Relaxed structures: Pm-3m LaB6(111) on P-31c Ti6O(0001)

3 cells of LaB6(111) on 4 of Ti6O(0001), with [11-2] along [11-20]; the film is strained by +0.3% and +0.3% in the plane and −0.4% along its normal. The learned potential PET-MAD placed the film on the substrate, for up to three pairs of terminations. DFT then relaxed up to 6 Å on each side of the interface, with the rest of the substrate held and the rest of the film rigid, and the same atoms of each slab alone.

The interface (90 B, 15 La, 12 O and 72 Ti atoms), relaxed in r2SCAN+rVV10:
189
Lattice="10.1944 0 0 -5.0972 8.8286 0 0 0 38.4" pbc="T T F"
O 2.544 1.468 6.692
O 7.641 1.468 6.692
O -0.004 5.883 6.692
O 5.093 5.883 6.692
Ti 3.371 0.051 7.698
Ti 8.468 0.051 7.698
Ti 0.902 1.464 7.697
Ti 5.999 1.464 7.697
Ti 3.365 2.892 7.7
Ti 8.462 2.892 7.7
Ti 0.822 4.465 7.698
Ti 5.919 4.465 7.698
Ti -1.647 5.879 7.697
Ti 3.45 5.879 7.697
Ti 0.816 7.306 7.7
Ti 5.914 7.306 7.7
Ti -0.844 1.482 9.926
Ti 4.253 1.482 9.926
Ti 1.679 2.94 9.923
Ti 6.776 2.94 9.923
Ti -0.842 4.396 9.925
Ti 4.255 4.396 9.925
Ti -3.393 5.896 9.926
Ti 1.704 5.896 9.926
Ti -0.869 7.355 9.923
Ti 4.228 7.355 9.923
Ti -3.391 8.81 9.925
Ti 1.707 8.81 9.925
O -0.001 2.943 11.14
O 5.096 2.943 11.14
O -2.55 7.358 11.14
O 2.547 7.358 11.14
Ti 0.835 1.484 12.376
Ti 5.932 1.484 12.376
Ti -1.681 2.949 12.376
Ti 3.416 2.949 12.376
Ti 0.846 4.395 12.376
Ti 5.943 4.395 12.376
Ti -1.714 5.899 12.376
Ti 3.383 5.899 12.376
Ti -4.229 7.364 12.376
Ti 0.868 7.364 12.376
Ti -1.703 8.809 12.376
Ti 3.394 8.809 12.376
Ti 1.702 0.03 14.605
Ti 4.228 1.476 14.603
Ti 9.325 1.462 14.605
Ti 6.809 2.922 14.604
Ti -0.834 4.447 14.62
Ti 4.266 4.434 14.605
Ti 1.672 5.882 14.621
Ti -0.827 7.335 14.619
Ti 4.276 7.346 14.602
Ti 6.794 0.007 14.657
Ti 1.712 2.95 14.659
Ti -3.394 5.88 14.661
O 2.55 1.474 15.841
O 7.65 1.472 15.843
O 5.102 5.887 15.842
O 0.004 5.889 15.874
Ti 3.403 0.009 16.985
Ti 8.493 2.944 16.984
Ti 3.407 5.892 16.986
Ti 8.45 0.025 17.127
Ti 5.994 1.446 17.123
Ti 0.899 1.51 17.131
Ti 3.353 2.923 17.125
Ti 0.859 4.404 17.123
Ti 5.958 4.472 17.129
Ti -1.707 5.888 17.123
Ti 5.952 7.307 17.124
Ti 0.859 7.37 17.129
Ti 1.765 0.008 19.238
Ti 4.221 1.428 19.236
Ti -0.88 1.53 19.238
Ti 6.865 2.945 19.24
Ti -0.871 4.375 19.243
Ti 4.222 4.473 19.239
Ti 1.758 5.887 19.245
Ti 4.226 7.311 19.236
Ti -0.872 7.41 19.246
Ti 1.696 2.957 20.055
Ti -3.383 5.889 20.055
Ti 1.695 8.814 20.053
B 4.447 0.004 21.158
B 2.881 0.905 21.161
B 7.982 2.049 21.17
B -0.65 2.947 21.158
B -2.217 3.851 21.159
B 2.882 4.988 21.164
B 4.444 5.89 21.161
B 2.879 6.794 21.158
B -2.215 7.931 21.164
La 5.099 2.941 21.948
La -5.096 8.827 21.949
La 0 5.883 21.951
B 5.757 0.005 22.254
B 7.325 0.911 22.257
B 2.226 2.041 22.255
B 0.66 2.948 22.255
B 2.227 3.853 22.257
B -2.872 4.986 22.255
B 5.755 5.891 22.255
B -2.87 6.796 22.257
B 2.225 7.928 22.255
B 7.818 0.001 23.7
B 6.292 0.885 23.7
B 1.195 2.069 23.701
B 2.721 2.944 23.701
B 1.195 3.828 23.7
B 6.291 5.012 23.702
B -2.377 5.887 23.7
B -3.903 6.771 23.7
B 1.194 7.955 23.701
La 3.405 0.007 24.058
La -1.692 2.948 24.057
La 3.408 5.893 24.057
B 9.176 0.002 24.67
B 0.514 0.892 24.669
B 5.615 2.063 24.669
B 4.079 2.944 24.67
B 5.611 3.835 24.669
B 0.518 5.006 24.669
B -1.018 5.888 24.669
B 0.514 6.778 24.669
B -4.58 7.948 24.67
B 1.027 0.011 26.097
B -0.509 0.887 26.097
B 4.598 2.064 26.099
B 6.124 2.953 26.097
B 4.588 3.83 26.097
B -0.499 5.007 26.099
B 1.027 5.896 26.096
B -0.51 6.773 26.097
B 4.598 7.95 26.099
La 6.802 0.006 26.58
La 1.704 2.949 26.58
La -3.393 5.892 26.58
B 2.405 0.019 27.044
B 3.914 0.867 27.044
B 8.991 2.077 27.044
B 7.502 2.962 27.044
B -1.183 3.81 27.044
B 3.894 5.02 27.044
B 2.404 5.905 27.044
B 3.914 6.753 27.044
B -1.203 7.962 27.044
B 4.418 0.003 28.501
B 2.897 0.886 28.5
B 7.99 2.071 28.499
B -0.679 2.946 28.501
B -2.2 3.829 28.5
B 2.893 5.013 28.499
B 4.418 5.889 28.501
B 2.897 6.772 28.5
B -2.204 7.956 28.499
La 0.006 -0.001 28.918
La 5.103 2.942 28.918
La 0.006 5.885 28.918
B 5.796 0.002 29.469
B 7.301 0.877 29.466
B 2.208 2.079 29.467
B 0.699 2.945 29.469
B 2.203 3.819 29.466
B -2.889 5.022 29.467
B 5.796 5.888 29.469
B -2.894 6.762 29.466
B 2.208 7.965 29.467
B 7.799 0.007 30.949
B 1.208 2.083 30.949
B 2.702 2.95 30.949
B 6.306 5.026 30.949
B -2.395 5.893 30.949
B 1.208 7.969 30.949
B 6.304 0.865 30.953
B 1.206 3.808 30.953
B -3.891 6.751 30.953
La 8.492 2.941 31.267
La 3.395 5.884 31.267
La -1.702 8.826 31.267
B 9.268 0.006 31.671
B 0.476 0.81 31.676
B 5.567 2.14 31.674
B 4.171 2.949 31.671
B 5.573 3.753 31.676
B 0.47 5.083 31.674
B -0.926 5.892 31.671
B 0.476 6.696 31.676
B -4.627 8.026 31.674

The strained slab of Pm-3m LaB6(111) alone (90 B and 15 La atoms), relaxed in r2SCAN+rVV10:
105
Lattice="10.1944 0 0 -5.0972 8.8286 0 0 0 24" pbc="T T F"
B 4.35 0.02 6.872
B 2.946 0.828 6.87
B 8.044 2.152 6.884
B -0.748 2.963 6.872
B -2.151 3.771 6.87
B 2.947 5.095 6.884
B 4.35 5.906 6.872
B 2.946 6.714 6.87
B -2.15 8.037 6.884
La 0.011 0.009 7.312
La 5.108 2.952 7.312
La 0.011 5.895 7.312
B 5.803 0.016 7.639
B 2.217 2.086 7.638
B 0.706 2.959 7.639
B -2.881 5.028 7.638
B 5.803 5.902 7.639
B 2.217 7.971 7.638
B 7.319 0.894 7.653
B 2.222 3.837 7.653
B -2.876 6.779 7.653
B 7.83 0.008 9.102
B 6.299 0.895 9.103
B 1.202 2.074 9.102
B 2.733 2.951 9.102
B 1.202 3.838 9.103
B 6.299 5.017 9.102
B -2.364 5.894 9.102
B -3.895 6.781 9.103
B 1.202 7.96 9.102
La 3.418 0.032 9.659
La -1.679 2.975 9.659
La 3.418 5.918 9.659
B 9.185 0.008 10.081
B 0.523 0.9 10.081
B 5.623 2.069 10.082
B 4.088 2.95 10.081
B 5.62 3.843 10.081
B 0.526 5.012 10.082
B -1.009 5.893 10.081
B 0.523 6.786 10.081
B -4.572 7.955 10.082
B 1.036 0.018 11.519
B -0.502 0.896 11.518
B 4.605 2.07 11.521
B 6.134 2.961 11.519
B 4.595 3.839 11.518
B -0.492 5.013 11.521
B 1.036 5.904 11.519
B -0.502 6.782 11.518
B 4.605 7.956 11.521
La 6.809 0.013 12.014
La 1.712 2.956 12.014
La -3.386 5.899 12.014
B 2.412 0.026 12.477
B 3.921 0.874 12.477
B -1.196 2.083 12.478
B 7.509 2.969 12.477
B -1.176 3.817 12.477
B 3.901 5.026 12.478
B 2.412 5.911 12.477
B 3.921 6.759 12.477
B -1.196 7.969 12.478
B 4.425 0.01 13.934
B 2.904 0.893 13.933
B 7.997 2.077 13.932
B -0.672 2.953 13.934
B -2.193 3.836 13.933
B 2.9 5.02 13.932
B 4.425 5.896 13.934
B 2.904 6.779 13.933
B -2.197 7.963 13.932
La 0.013 0.006 14.352
La 5.111 2.949 14.352
La 0.013 5.892 14.352
B 5.803 0.009 14.902
B 7.308 0.883 14.9
B 2.215 2.086 14.9
B 0.706 2.952 14.902
B 2.21 3.826 14.9
B -2.882 5.029 14.9
B 5.803 5.895 14.902
B -2.887 6.769 14.9
B 2.215 7.972 14.9
B 7.806 0.014 16.383
B 6.311 0.872 16.386
B 1.216 2.09 16.383
B 2.709 2.957 16.383
B 1.213 3.815 16.386
B 6.313 5.033 16.383
B -2.388 5.9 16.383
B -3.884 6.758 16.386
B 1.215 7.976 16.383
La 3.402 0.005 16.7
La -1.695 2.947 16.7
La 3.402 5.89 16.7
B 9.275 0.013 17.105
B 0.483 0.817 17.109
B 5.574 2.147 17.107
B 4.178 2.956 17.105
B 5.58 3.76 17.109
B 0.477 5.09 17.107
B -0.919 5.899 17.105
B 0.483 6.703 17.109
B -4.62 8.032 17.107
